Relaxed structures from a DFT study of these cases:
- tricarbonyl(trimethylenemethane)ruthenium adsorbed on a full inhibitor layer of trichloro(propyl)silane (bound by Si(nPr)Cl3 → SiC3H7Cl* + 2 Cl*; 1.3 per nm²) on bare Ru(0001)
- the reaction Ru(tmm)(CO)3 → Ru(tmm)(CO)2* + CO* (Ru(tmm)(CO)3 = tricarbonyl(trimethylenemethane)ruthenium) at a full inhibitor layer of trichloro(propyl)silane (bound by Si(nPr)Cl3 → SiC3H7Cl* + 2 Cl*; 1.3 per nm²) on bare Ru(0001)
- tricarbonyl(trimethylenemethane)ruthenium adsorbed on a full inhibitor layer of trichloro(propyl)silane (bound by Si(nPr)Cl3 → SiC3H7Cl* + 2 Cl*; 1.3 per nm²), less one molecule per cell, on bare Ru(0001)
- the reaction Ru(tmm)(CO)3 → Ru(tmm)(CO)2* + CO* (Ru(tmm)(CO)3 = tricarbonyl(trimethylenemethane)ruthenium) at a full inhibitor layer of trichloro(propyl)silane (bound by Si(nPr)Cl3 → SiC3H7Cl* + 2 Cl*; 1.3 per nm²), less one molecule per cell, on bare Ru(0001)

They can include metastable forms and reference structures, such as a clean host or a free molecule. Learned potentials proposed many of the starting structures, and made any amorphous part.

A slab (C13Cl6H20O3Ru101Si2), relaxed in r2SCAN+rVV10 with the first 50 atoms held:
145
Lattice="13.485 0 0 -6.7425 11.6784 0 0 0 25" pbc="T T F"
Ru 0 1.557 6
Ru 2.697 1.557 6
Ru 5.394 1.557 6
Ru 8.091 1.557 6
Ru 10.788 1.557 6
Ru -1.349 3.893 6
Ru 1.348 3.893 6
Ru 4.045 3.893 6
Ru 6.742 3.893 6
Ru 9.439 3.893 6
Ru -2.697 6.229 6
Ru 0 6.229 6
Ru 2.697 6.229 6
Ru 5.394 6.229 6
Ru 8.091 6.229 6
Ru -4.046 8.564 6
Ru -1.349 8.564 6
Ru 1.348 8.564 6
Ru 4.045 8.564 6
Ru 6.742 8.564 6
Ru -5.394 10.9 6
Ru -2.697 10.9 6
Ru 0 10.9 6
Ru 2.697 10.9 6
Ru 5.394 10.9 6
Ru 1.348 0.779 8.126
Ru 4.045 0.779 8.126
Ru 6.742 0.779 8.126
Ru 9.439 0.779 8.126
Ru 12.136 0.779 8.126
Ru 0 3.114 8.126
Ru 2.697 3.114 8.126
Ru 5.394 3.114 8.126
Ru 8.091 3.114 8.126
Ru 10.788 3.114 8.126
Ru -1.349 5.45 8.126
Ru 1.348 5.45 8.126
Ru 4.045 5.45 8.126
Ru 6.742 5.45 8.126
Ru 9.439 5.45 8.126
Ru -2.697 7.786 8.126
Ru 0 7.786 8.126
Ru 2.697 7.786 8.126
Ru 5.394 7.786 8.126
Ru 8.091 7.786 8.126
Ru -4.046 10.121 8.126
Ru -1.349 10.121 8.126
Ru 1.348 10.121 8.126
Ru 4.045 10.121 8.126
Ru 6.742 10.121 8.126
Ru 0.02 1.567 10.244
Ru 2.683 1.564 10.226
Ru 5.39 1.575 10.249
Ru -1.349 3.898 10.24
Ru 6.748 3.885 10.231
Ru 9.448 3.881 10.246
Ru 0.004 6.228 10.235
Ru 2.699 6.212 10.234
Ru 8.092 6.233 10.225
Ru 1.355 8.567 10.243
Ru 4.037 8.57 10.238
Ru 6.736 8.566 10.245
Ru -5.387 10.901 10.237
Ru -2.698 10.883 10.233
Ru -0.005 10.901 10.233
Ru 5.391 10.895 10.224
Ru 10.781 1.541 10.255
Ru 8.092 1.55 10.274
Ru 1.36 3.901 10.261
Ru 4.054 3.877 10.267
Ru -2.694 6.22 10.256
Ru 5.383 6.221 10.257
Ru -4.04 8.552 10.267
Ru -1.341 8.557 10.271
Ru 2.698 10.896 10.255
Ru 1.353 0.737 12.29
Ru 4.058 0.796 12.315
Ru 6.761 0.767 12.279
Ru 12.142 0.795 12.267
Ru -0.025 3.128 12.294
Ru 8.084 3.119 12.311
Ru 10.814 3.103 12.304
Ru 6.748 5.427 12.275
Ru 9.431 5.442 12.299
Ru -1.323 5.461 12.324
Ru 1.339 5.472 12.318
Ru 4.013 5.457 12.302
Ru -2.695 7.794 12.349
Ru 0.002 7.797 12.282
Ru 2.698 7.776 12.312
Ru 5.422 7.803 12.299
Ru 8.057 7.766 12.292
Ru -4.083 10.122 12.284
Ru -1.328 10.106 12.312
Ru 1.324 10.097 12.322
Ru 4.07 10.106 12.306
Ru 6.74 10.145 12.288
Ru 9.423 0.773 12.355
Ru 5.434 3.132 12.43
Ru 2.72 3.077 12.533
C 4.679 0.064 14.095
C 6.728 3.758 14.134
Cl -1.276 2.263 14.225
H 7.796 3.353 14.228
Si -2.725 5.723 14.213
Si 2.717 10.191 14.22
C 2.089 3.223 14.295
H 6.828 4.849 14.334
Cl 2.712 6.315 14.252
Cl -5.424 10.895 14.257
Cl 6.708 7.525 14.356
O -1.661 10.675 14.5
Ru 4.336 1.939 14.633
Cl -2.723 7.864 14.841
Cl 9.425 0.668 14.874
H 6.998 1.248 15.255
C 5.991 3.168 15.28
O 1.543 3.458 15.297
H 4.502 4.728 15.424
H 0.945 8.219 15.631
C 6.209 1.825 15.721
C 4.845 3.785 15.832
H 10.553 3.878 15.785
H 3.495 8.502 15.761
H -0.533 4.74 15.943
C -2.684 4.937 15.916
C 2.788 9.326 15.894
H 0.3 10.61 16.003
C 3.368 1.336 16.122
C 1.437 8.815 16.409
H 10 5.385 16.517
C -1.326 5.088 16.611
H 3.238 10.021 16.611
H 6.027 1.584 16.762
H -1.13 6.149 16.796
C 0.514 9.944 16.841
H 4.583 3.585 16.863
O 2.788 0.959 17.037
H 1.615 8.134 17.248
H -0.444 9.561 17.199
H 0.968 10.537 17.639
H -1.415 3.242 17.739
C -1.264 4.309 17.919
H -0.293 4.431 18.404
H -2.036 4.645 18.615

A slab (C13Cl6H20O3Ru101Si2), relaxed in r2SCAN+rVV10 with the first 50 atoms held:
145
Lattice="13.485 0 0 -6.7425 11.6784 0 0 0 25" pbc="T T F"
Ru 0 1.557 6
Ru 2.697 1.557 6
Ru 5.394 1.557 6
Ru 8.091 1.557 6
Ru 10.788 1.557 6
Ru -1.349 3.893 6
Ru 1.348 3.893 6
Ru 4.045 3.893 6
Ru 6.742 3.893 6
Ru 9.439 3.893 6
Ru -2.697 6.229 6
Ru 0 6.229 6
Ru 2.697 6.229 6
Ru 5.394 6.229 6
Ru 8.091 6.229 6
Ru -4.046 8.564 6
Ru -1.349 8.564 6
Ru 1.348 8.564 6
Ru 4.045 8.564 6
Ru 6.742 8.564 6
Ru -5.394 10.9 6
Ru -2.697 10.9 6
Ru 0 10.9 6
Ru 2.697 10.9 6
Ru 5.394 10.9 6
Ru 1.348 0.779 8.126
Ru 4.045 0.779 8.126
Ru 6.742 0.779 8.126
Ru 9.439 0.779 8.126
Ru 12.136 0.779 8.126
Ru 0 3.114 8.126
Ru 2.697 3.114 8.126
Ru 5.394 3.114 8.126
Ru 8.091 3.114 8.126
Ru 10.788 3.114 8.126
Ru -1.349 5.45 8.126
Ru 1.348 5.45 8.126
Ru 4.045 5.45 8.126
Ru 6.742 5.45 8.126
Ru 9.439 5.45 8.126
Ru -2.697 7.786 8.126
Ru 0 7.786 8.126
Ru 2.697 7.786 8.126
Ru 5.394 7.786 8.126
Ru 8.091 7.786 8.126
Ru -4.046 10.121 8.126
Ru -1.349 10.121 8.126
Ru 1.348 10.121 8.126
Ru 4.045 10.121 8.126
Ru 6.742 10.121 8.126
Ru 0.002 1.558 10.234
Ru -1.357 3.896 10.237
Ru 1.336 3.903 10.244
Ru 9.442 3.885 10.234
Ru 0.001 6.243 10.228
Ru 5.394 6.23 10.24
Ru 8.093 6.23 10.244
Ru 1.355 8.566 10.249
Ru 4.039 8.565 10.24
Ru 6.731 8.565 10.245
Ru -5.384 10.907 10.244
Ru -0.005 10.903 10.237
Ru 5.392 10.909 10.222
Ru 8.087 1.543 10.28
Ru 10.784 1.543 10.269
Ru 2.707 1.55 10.273
Ru 5.389 1.555 10.263
Ru 4.052 3.894 10.257
Ru 6.747 3.889 10.265
Ru -2.696 6.225 10.259
Ru 2.695 6.22 10.258
Ru -4.034 8.559 10.269
Ru -1.343 8.562 10.271
Ru -2.696 10.904 10.263
Ru 2.695 10.898 10.251
Ru 1.32 0.803 12.291
Ru 6.737 0.759 12.321
Ru 12.159 0.788 12.295
Ru -0.029 3.1 12.295
Ru 5.409 3.103 12.319
Ru 8.124 3.148 12.282
Ru 10.765 3.134 12.286
Ru 2.668 3.161 12.275
Ru -1.315 5.434 12.307
Ru 1.334 5.442 12.316
Ru 9.409 5.417 12.338
Ru 4.075 5.472 12.297
Ru 6.755 5.451 12.312
Ru 0.023 7.809 12.297
Ru 2.682 7.802 12.296
Ru 5.376 7.779 12.305
Ru 8.1 7.807 12.283
Ru -4.056 10.113 12.297
Ru -1.316 10.086 12.282
Ru 1.316 10.103 12.34
Ru 4.095 10.102 12.299
Ru 6.743 10.1 12.284
Ru 4.025 0.768 12.369
Ru 9.453 0.804 12.366
Ru -2.667 7.791 12.369
Si -2.673 5.575 14.212
Cl 8.034 9.376 14.242
Si 2.76 10.326 14.187
C 5.144 1.445 14.325
Cl -0.005 1.53 14.276
Cl 5.54 6.315 14.288
Cl 2.25 4.441 14.366
C 6.238 0.554 14.739
C 3.811 0.938 14.716
H 7.266 0.906 14.733
C 5.405 2.848 14.711
H 6.425 3.217 14.725
H 2.747 7.576 14.654
H -0.666 11.159 14.748
H 2.963 1.607 14.779
H 4.599 3.569 14.758
H -3.108 11.554 14.831
Cl 9.694 0.779 14.923
Cl -2.582 7.693 14.923
H 0.376 8.417 15.009
H 10.601 3.586 15.529
H 0.595 6.735 15.5
C 2.39 7.949 15.643
C 0.887 7.762 15.726
H -0.476 4.387 15.797
C -2.621 4.613 15.822
C 2.816 9.406 15.833
H 3.85 9.486 16.186
H 2.9 7.301 16.362
Ru 5.193 1.483 16.471
C -1.261 4.619 16.525
H 10.068 4.963 16.49
H 2.182 9.909 16.57
H 0.513 8.016 16.722
H -1.05 5.625 16.898
H -1.383 2.601 17.298
C 6.721 2.072 17.441
C 3.929 2.532 17.465
C -1.778 11.567 17.501
C -1.206 3.613 17.669
O 7.653 2.432 17.994
O 3.171 3.171 18.031
O -1.901 10.597 18.09
H -0.23 3.626 18.159
H -1.967 3.83 18.422

A slab (C13Cl6H20O3Ru101Si2), relaxed in r2SCAN+rVV10 with the first 50 atoms held:
145
Lattice="13.485 0 0 -6.7425 11.6784 0 0 0 25" pbc="T T F"
Ru 0 1.557 6
Ru 2.697 1.557 6
Ru 5.394 1.557 6
Ru 8.091 1.557 6
Ru 10.788 1.557 6
Ru -1.349 3.893 6
Ru 1.348 3.893 6
Ru 4.045 3.893 6
Ru 6.742 3.893 6
Ru 9.439 3.893 6
Ru -2.697 6.229 6
Ru 0 6.229 6
Ru 2.697 6.229 6
Ru 5.394 6.229 6
Ru 8.091 6.229 6
Ru -4.046 8.564 6
Ru -1.349 8.564 6
Ru 1.348 8.564 6
Ru 4.045 8.564 6
Ru 6.742 8.564 6
Ru -5.394 10.9 6
Ru -2.697 10.9 6
Ru 0 10.9 6
Ru 2.697 10.9 6
Ru 5.394 10.9 6
Ru 1.348 0.779 8.126
Ru 4.045 0.779 8.126
Ru 6.742 0.779 8.126
Ru 9.439 0.779 8.126
Ru 12.136 0.779 8.126
Ru 0 3.114 8.126
Ru 2.697 3.114 8.126
Ru 5.394 3.114 8.126
Ru 8.091 3.114 8.126
Ru 10.788 3.114 8.126
Ru -1.349 5.45 8.126
Ru 1.348 5.45 8.126
Ru 4.045 5.45 8.126
Ru 6.742 5.45 8.126
Ru 9.439 5.45 8.126
Ru -2.697 7.786 8.126
Ru 0 7.786 8.126
Ru 2.697 7.786 8.126
Ru 5.394 7.786 8.126
Ru 8.091 7.786 8.126
Ru -4.046 10.121 8.126
Ru -1.349 10.121 8.126
Ru 1.348 10.121 8.126
Ru 4.045 10.121 8.126
Ru 6.742 10.121 8.126
Ru 0.014 1.562 10.245
Ru -1.347 3.904 10.236
Ru 1.349 3.903 10.239
Ru 9.44 3.883 10.244
Ru -0.001 6.236 10.231
Ru 8.093 6.225 10.23
Ru 4.034 8.561 10.243
Ru 6.733 8.567 10.25
Ru -5.389 10.896 10.232
Ru -0.007 10.904 10.235
Ru 5.393 10.9 10.226
Ru 8.092 1.543 10.279
Ru 10.783 1.543 10.263
Ru 2.698 1.558 10.268
Ru 5.392 1.557 10.263
Ru 4.064 3.891 10.258
Ru 6.743 3.886 10.267
Ru -2.695 6.225 10.258
Ru 2.699 6.227 10.252
Ru 5.386 6.226 10.253
Ru -4.039 8.558 10.276
Ru -1.342 8.558 10.266
Ru 1.357 8.563 10.251
Ru -2.699 10.9 10.261
Ru 2.7 10.9 10.254
Ru 1.352 0.745 12.294
Ru 4.038 0.789 12.336
Ru 6.738 0.755 12.319
Ru 12.144 0.799 12.274
Ru -0.015 3.116 12.288
Ru 2.671 3.144 12.277
Ru 5.425 3.112 12.341
Ru 8.123 3.148 12.283
Ru 10.804 3.112 12.309
Ru 4.013 5.448 12.3
Ru 9.415 5.418 12.322
Ru -1.325 5.467 12.323
Ru 1.336 5.462 12.299
Ru 6.758 5.46 12.306
Ru 0.022 7.805 12.296
Ru 2.693 7.799 12.307
Ru 5.393 7.786 12.309
Ru 8.072 7.757 12.284
Ru -4.064 10.129 12.302
Ru -1.321 10.088 12.277
Ru 1.311 10.1 12.329
Ru 4.092 10.097 12.31
Ru 6.737 10.137 12.295
Ru 9.438 0.791 12.375
Ru -2.691 7.812 12.367
Cl -1.177 2.296 14.243
Si -2.707 5.737 14.205
Si 2.729 10.269 14.195
C 5.263 1.598 14.329
Cl 2.615 4.673 14.269
Cl 6.712 7.013 14.257
Cl -5.476 10.859 14.266
C 6.276 0.607 14.711
H 7.328 0.869 14.731
C 3.916 1.176 14.741
C 5.638 2.974 14.717
H 6.684 3.255 14.741
H 2.748 7.52 14.687
H -0.728 11.234 14.721
H 3.681 0.119 14.795
H 3.096 1.88 14.767
H 4.901 3.762 14.799
Cl -2.741 7.907 14.875
Cl 9.603 0.696 14.957
H 0.355 8.334 14.984
H 0.579 6.662 15.507
H 10.373 3.879 15.686
C 0.86 7.694 15.719
C 2.364 7.894 15.663
C 2.773 9.355 15.844
C 10.64 4.922 15.894
H -0.732 4.616 16.202
H 3.8 9.449 16.212
H 9.782 5.374 16.407
H 2.861 7.259 16.403
Ru 5.316 1.587 16.473
H 2.124 9.861 16.566
H 0.467 7.963 16.704
C -1.593 4.985 16.771
H -1.375 6.027 17.021
C 6.896 2.055 17.442
C 4.975 0.008 17.487
C 4.139 2.704 17.492
H 11.547 3.113 17.804
O 7.854 2.343 17.993
C -1.754 4.163 18.044
O 3.427 3.384 18.068
O -1.968 10.72 18.062
H -2.601 4.52 18.636
H -0.86 4.216 18.668

A slab (C13Cl6H20O3Ru101Si2), relaxed in r2SCAN+rVV10 with the first 50 atoms held:
145
Lattice="13.485 0 0 -6.7425 11.6784 0 0 0 25" pbc="T T F"
Ru 0 1.557 6
Ru 2.697 1.557 6
Ru 5.394 1.557 6
Ru 8.091 1.557 6
Ru 10.788 1.557 6
Ru -1.349 3.893 6
Ru 1.348 3.893 6
Ru 4.045 3.893 6
Ru 6.742 3.893 6
Ru 9.439 3.893 6
Ru -2.697 6.229 6
Ru 0 6.229 6
Ru 2.697 6.229 6
Ru 5.394 6.229 6
Ru 8.091 6.229 6
Ru -4.046 8.564 6
Ru -1.349 8.564 6
Ru 1.348 8.564 6
Ru 4.045 8.564 6
Ru 6.742 8.564 6
Ru -5.394 10.9 6
Ru -2.697 10.9 6
Ru 0 10.9 6
Ru 2.697 10.9 6
Ru 5.394 10.9 6
Ru 1.348 0.779 8.126
Ru 4.045 0.779 8.126
Ru 6.742 0.779 8.126
Ru 9.439 0.779 8.126
Ru 12.136 0.779 8.126
Ru 0 3.114 8.126
Ru 2.697 3.114 8.126
Ru 5.394 3.114 8.126
Ru 8.091 3.114 8.126
Ru 10.788 3.114 8.126
Ru -1.349 5.45 8.126
Ru 1.348 5.45 8.126
Ru 4.045 5.45 8.126
Ru 6.742 5.45 8.126
Ru 9.439 5.45 8.126
Ru -2.697 7.786 8.126
Ru 0 7.786 8.126
Ru 2.697 7.786 8.126
Ru 5.394 7.786 8.126
Ru 8.091 7.786 8.126
Ru -4.046 10.121 8.126
Ru -1.349 10.121 8.126
Ru 1.348 10.121 8.126
Ru 4.045 10.121 8.126
Ru 6.742 10.121 8.126
Ru 0.011 1.563 10.245
Ru -1.348 3.898 10.238
Ru 9.439 3.885 10.247
Ru 0.005 6.227 10.225
Ru 2.701 6.225 10.233
Ru 5.389 6.219 10.246
Ru 8.095 6.223 10.235
Ru 1.358 8.567 10.246
Ru 6.737 8.569 10.247
Ru -5.388 10.898 10.233
Ru -0.009 10.908 10.22
Ru 5.39 10.897 10.233
Ru 10.783 1.542 10.263
Ru 2.7 1.56 10.261
Ru 5.392 1.561 10.269
Ru 8.091 1.551 10.265
Ru 1.352 3.901 10.273
Ru 4.057 3.891 10.267
Ru 6.749 3.885 10.271
Ru -2.693 6.222 10.257
Ru -4.038 8.556 10.273
Ru -1.343 8.56 10.259
Ru 4.034 8.574 10.251
Ru -2.697 10.896 10.26
Ru 2.701 10.9 10.256
Ru 1.351 0.735 12.284
Ru 4.088 0.757 12.334
Ru 6.762 0.766 12.277
Ru 12.14 0.796 12.277
Ru -0.016 3.124 12.298
Ru 2.685 3.097 12.319
Ru 5.424 3.122 12.343
Ru 8.103 3.13 12.292
Ru 10.801 3.108 12.31
Ru 9.426 5.421 12.337
Ru -1.31 5.466 12.316
Ru 1.343 5.473 12.313
Ru 4.015 5.47 12.287
Ru 6.761 5.46 12.305
Ru -0.003 7.806 12.283
Ru 2.689 7.78 12.32
Ru 5.413 7.797 12.288
Ru 8.072 7.76 12.284
Ru -4.069 10.127 12.295
Ru -1.309 10.109 12.278
Ru 1.288 10.097 12.321
Ru 4.073 10.114 12.335
Ru 6.737 10.136 12.295
Ru 9.411 0.796 12.366
Ru -2.684 7.813 12.356
Si -2.678 5.775 14.203
Si 2.668 10.278 14.207
Cl -1.238 2.251 14.253
C 4.125 2.283 14.317
Cl 2.739 6.237 14.285
Cl 6.713 7.033 14.258
Cl -5.461 10.879 14.28
C 4.385 0.885 14.719
H 1.95 2.056 14.718
C 2.777 2.755 14.697
C 5.21 3.198 14.737
H 2.552 3.814 14.748
H 3.587 0.154 14.784
H 5.406 0.527 14.777
H 6.231 2.836 14.811
H 5.052 4.269 14.751
Cl -2.74 7.967 14.841
Cl 9.212 0.768 14.875
H 0.834 8.21 15.407
H 0.002 10.541 15.529
H -0.288 4.799 15.613
H 3.299 8.601 15.837
H 10.795 3.997 15.863
C -2.409 5.054 15.92
C 2.568 9.414 15.883
C 1.175 8.866 16.219
C -0.955 5.198 16.386
C 0.143 9.96 16.447
Ru 4.076 2.301 16.467
H -0.706 6.261 16.478
H -3.096 5.538 16.622
H -0.826 9.541 16.726
H 2.906 10.112 16.656
H 1.252 8.234 17.112
H 0.465 10.647 17.234
C 3.746 3.912 17.436
C 2.808 1.264 17.457
C 5.577 1.783 17.536
H -0.894 3.413 17.613
C -0.695 4.484 17.707
O 2.041 0.647 18.033
H 0.342 4.61 18.026
O 3.535 4.886 17.993
O 6.478 1.491 18.174
H -1.339 4.873 18.499

A slab (C6Cl6H14Ru100Si2), relaxed in r2SCAN+rVV10 with the first 50 atoms held:
128
Lattice="13.485 0 0 -6.7425 11.6784 0 0 0 27.5" pbc="T T F"
Ru 0 1.557 6
Ru 2.697 1.557 6
Ru 5.394 1.557 6
Ru 8.091 1.557 6
Ru 10.788 1.557 6
Ru -1.349 3.893 6
Ru 1.348 3.893 6
Ru 4.045 3.893 6
Ru 6.742 3.893 6
Ru 9.439 3.893 6
Ru -2.697 6.229 6
Ru 0 6.229 6
Ru 2.697 6.229 6
Ru 5.394 6.229 6
Ru 8.091 6.229 6
Ru -4.046 8.564 6
Ru -1.349 8.564 6
Ru 1.348 8.564 6
Ru 4.045 8.564 6
Ru 6.742 8.564 6
Ru -5.394 10.9 6
Ru -2.697 10.9 6
Ru 0 10.9 6
Ru 2.697 10.9 6
Ru 5.394 10.9 6
Ru 1.348 0.779 8.126
Ru 4.045 0.779 8.126
Ru 6.742 0.779 8.126
Ru 9.439 0.779 8.126
Ru 12.136 0.779 8.126
Ru 0 3.114 8.126
Ru 2.697 3.114 8.126
Ru 5.394 3.114 8.126
Ru 8.091 3.114 8.126
Ru 10.788 3.114 8.126
Ru -1.349 5.45 8.126
Ru 1.348 5.45 8.126
Ru 4.045 5.45 8.126
Ru 6.742 5.45 8.126
Ru 9.439 5.45 8.126
Ru -2.697 7.786 8.126
Ru 0 7.786 8.126
Ru 2.697 7.786 8.126
Ru 5.394 7.786 8.126
Ru 8.091 7.786 8.126
Ru -4.046 10.121 8.126
Ru -1.349 10.121 8.126
Ru 1.348 10.121 8.126
Ru 4.045 10.121 8.126
Ru 6.742 10.121 8.126
Ru -1.347 3.897 10.236
Ru 9.438 3.888 10.242
Ru 0.003 6.225 10.226
Ru 2.7 6.221 10.238
Ru 8.091 6.224 10.23
Ru 1.359 8.565 10.249
Ru 6.737 8.572 10.25
Ru -5.385 10.902 10.236
Ru -2.699 10.897 10.247
Ru -0.01 10.909 10.228
Ru 5.392 10.899 10.237
Ru 10.783 1.544 10.264
Ru 0.015 1.562 10.254
Ru 2.698 1.567 10.254
Ru 5.392 1.561 10.265
Ru 8.09 1.552 10.267
Ru 1.351 3.903 10.253
Ru 4.057 3.89 10.26
Ru 6.749 3.884 10.258
Ru -2.694 6.222 10.257
Ru 5.388 6.217 10.256
Ru -4.038 8.56 10.272
Ru -1.344 8.562 10.254
Ru 4.033 8.57 10.254
Ru 2.697 10.9 10.258
Ru 1.379 0.769 12.313
Ru 4.079 0.802 12.295
Ru 6.713 0.789 12.296
Ru 12.135 0.798 12.282
Ru 0.002 3.12 12.31
Ru 2.715 3.081 12.29
Ru 5.398 3.097 12.305
Ru 8.075 3.131 12.298
Ru 10.803 3.11 12.31
Ru 4.026 5.431 12.31
Ru 6.749 5.447 12.32
Ru 9.428 5.425 12.326
Ru -1.314 5.465 12.321
Ru 1.344 5.458 12.319
Ru -0.006 7.809 12.284
Ru 2.691 7.77 12.329
Ru 5.416 7.802 12.294
Ru 8.07 7.76 12.284
Ru -4.056 10.139 12.304
Ru -1.319 10.135 12.289
Ru 1.29 10.093 12.316
Ru 4.071 10.111 12.337
Ru 6.743 10.143 12.305
Ru 9.407 0.795 12.361
Ru -2.685 7.814 12.352
Cl -1.261 2.271 14.24
Si -2.691 5.745 14.212
Cl 6.727 7.035 14.248
Si 2.664 10.281 14.212
Cl 2.712 6.176 14.259
Cl -5.41 10.902 14.254
Cl -2.71 7.932 14.827
Cl 9.236 0.759 14.854
H 0.756 8.256 15.378
H -0.038 10.616 15.472
H 10.613 3.957 15.848
H 3.22 8.574 15.839
H -0.462 4.738 15.923
C -2.603 5.015 15.938
C 2.516 9.411 15.878
C 1.098 8.911 16.19
C 0.093 10.036 16.392
C -1.221 5.167 16.585
H 10.108 5.492 16.55
H -0.976 6.231 16.678
H -0.885 9.644 16.674
H 2.865 10.094 16.659
H 1.143 8.286 17.089
H 0.424 10.725 17.173
H -1.365 3.428 17.868
C -1.152 4.496 17.951
H -0.161 4.608 18.395
H -1.882 4.929 18.639

A slab (C13Cl6H20O3Ru101Si2), relaxed in r2SCAN+rVV10 with the first 50 atoms held:
145
Lattice="13.485 0 0 -6.7425 11.6784 0 0 0 25" pbc="T T F"
Ru 0 1.557 6
Ru 2.697 1.557 6
Ru 5.394 1.557 6
Ru 8.091 1.557 6
Ru 10.788 1.557 6
Ru -1.349 3.893 6
Ru 1.348 3.893 6
Ru 4.045 3.893 6
Ru 6.742 3.893 6
Ru 9.439 3.893 6
Ru -2.697 6.229 6
Ru 0 6.229 6
Ru 2.697 6.229 6
Ru 5.394 6.229 6
Ru 8.091 6.229 6
Ru -4.046 8.564 6
Ru -1.349 8.564 6
Ru 1.348 8.564 6
Ru 4.045 8.564 6
Ru 6.742 8.564 6
Ru -5.394 10.9 6
Ru -2.697 10.9 6
Ru 0 10.9 6
Ru 2.697 10.9 6
Ru 5.394 10.9 6
Ru 1.348 0.779 8.126
Ru 4.045 0.779 8.126
Ru 6.742 0.779 8.126
Ru 9.439 0.779 8.126
Ru 12.136 0.779 8.126
Ru 0 3.114 8.126
Ru 2.697 3.114 8.126
Ru 5.394 3.114 8.126
Ru 8.091 3.114 8.126
Ru 10.788 3.114 8.126
Ru -1.349 5.45 8.126
Ru 1.348 5.45 8.126
Ru 4.045 5.45 8.126
Ru 6.742 5.45 8.126
Ru 9.439 5.45 8.126
Ru -2.697 7.786 8.126
Ru 0 7.786 8.126
Ru 2.697 7.786 8.126
Ru 5.394 7.786 8.126
Ru 8.091 7.786 8.126
Ru -4.046 10.121 8.126
Ru -1.349 10.121 8.126
Ru 1.348 10.121 8.126
Ru 4.045 10.121 8.126
Ru 6.742 10.121 8.126
Ru 0.011 1.565 10.245
Ru 2.695 1.558 10.247
Ru -1.352 3.899 10.242
Ru 6.749 3.891 10.228
Ru 9.447 3.882 10.246
Ru 0.005 6.226 10.228
Ru 2.697 6.222 10.236
Ru 8.089 6.234 10.223
Ru 1.354 8.57 10.241
Ru 4.034 8.574 10.239
Ru 6.739 8.569 10.239
Ru -5.376 10.905 10.245
Ru -2.702 10.889 10.237
Ru -0.018 10.909 10.226
Ru 5.387 10.896 10.219
Ru 10.779 1.542 10.259
Ru 5.385 1.567 10.251
Ru 8.095 1.554 10.267
Ru 1.35 3.905 10.258
Ru 4.054 3.886 10.265
Ru -2.695 6.22 10.253
Ru 5.386 6.22 10.253
Ru -4.031 8.564 10.285
Ru -1.35 8.552 10.255
Ru 2.701 10.897 10.251
Ru 1.347 0.754 12.3
Ru 6.743 0.755 12.271
Ru 12.134 0.79 12.269
Ru -0.018 3.122 12.292
Ru 8.072 3.117 12.306
Ru 10.808 3.102 12.309
Ru 6.746 5.437 12.284
Ru 9.428 5.435 12.292
Ru -1.327 5.457 12.324
Ru 1.342 5.465 12.31
Ru 4.01 5.466 12.296
Ru -0.008 7.805 12.279
Ru 2.696 7.784 12.311
Ru 5.422 7.805 12.289
Ru 8.065 7.767 12.288
Ru -1.272 10.08 12.33
Ru 1.302 10.095 12.323
Ru 4.069 10.112 12.315
Ru 6.733 10.144 12.276
Ru 4.072 0.81 12.395
Ru 9.412 0.773 12.36
Ru 2.713 3.083 12.394
Ru 5.415 3.097 12.405
Ru -2.688 7.776 12.358
Ru -4.086 10.12 12.377
C -2.502 11.012 13.743
C 6.677 3.661 14.149
Cl -1.278 2.241 14.229
H 7.73 3.225 14.238
Si -2.733 5.623 14.224
Cl 2.776 6.348 14.247
Si 2.696 10.233 14.216
Cl 6.713 7.4 14.327
Cl -5.619 10.888 14.267
H 6.793 4.738 14.372
C 2.275 3.315 14.534
Ru 3.973 2.353 14.598
Cl 9.32 0.71 14.871
H 6.519 1.018 14.931
Cl -2.701 7.739 14.858
O -2.441 10.69 14.889
O 1.398 3.773 15.161
C 5.9 3.069 15.27
C 5.893 1.675 15.529
H 0.941 8.142 15.528
H 10.413 3.748 15.742
H 4.77 4.868 15.682
H 0.092 10.474 15.656
H 3.428 8.574 15.821
C 10.648 4.805 15.909
C 2.684 9.374 15.894
C 3.19 1.385 15.989
C 4.901 3.826 15.951
H -0.706 4.588 16.178
C 1.316 8.816 16.308
H 9.786 5.247 16.426
H 5.689 1.317 16.53
C 0.289 9.905 16.568
H 3.05 10.089 16.638
O 2.69 0.811 16.848
C -1.565 4.948 16.75
H -1.379 6.009 16.95
H -0.666 9.488 16.892
H 4.658 3.571 16.975
H 1.449 8.2 17.204
H 0.64 10.603 17.334
H 11.675 3.115 17.876
C -1.664 4.182 18.063
H -0.754 4.295 18.656
H -2.506 4.534 18.664
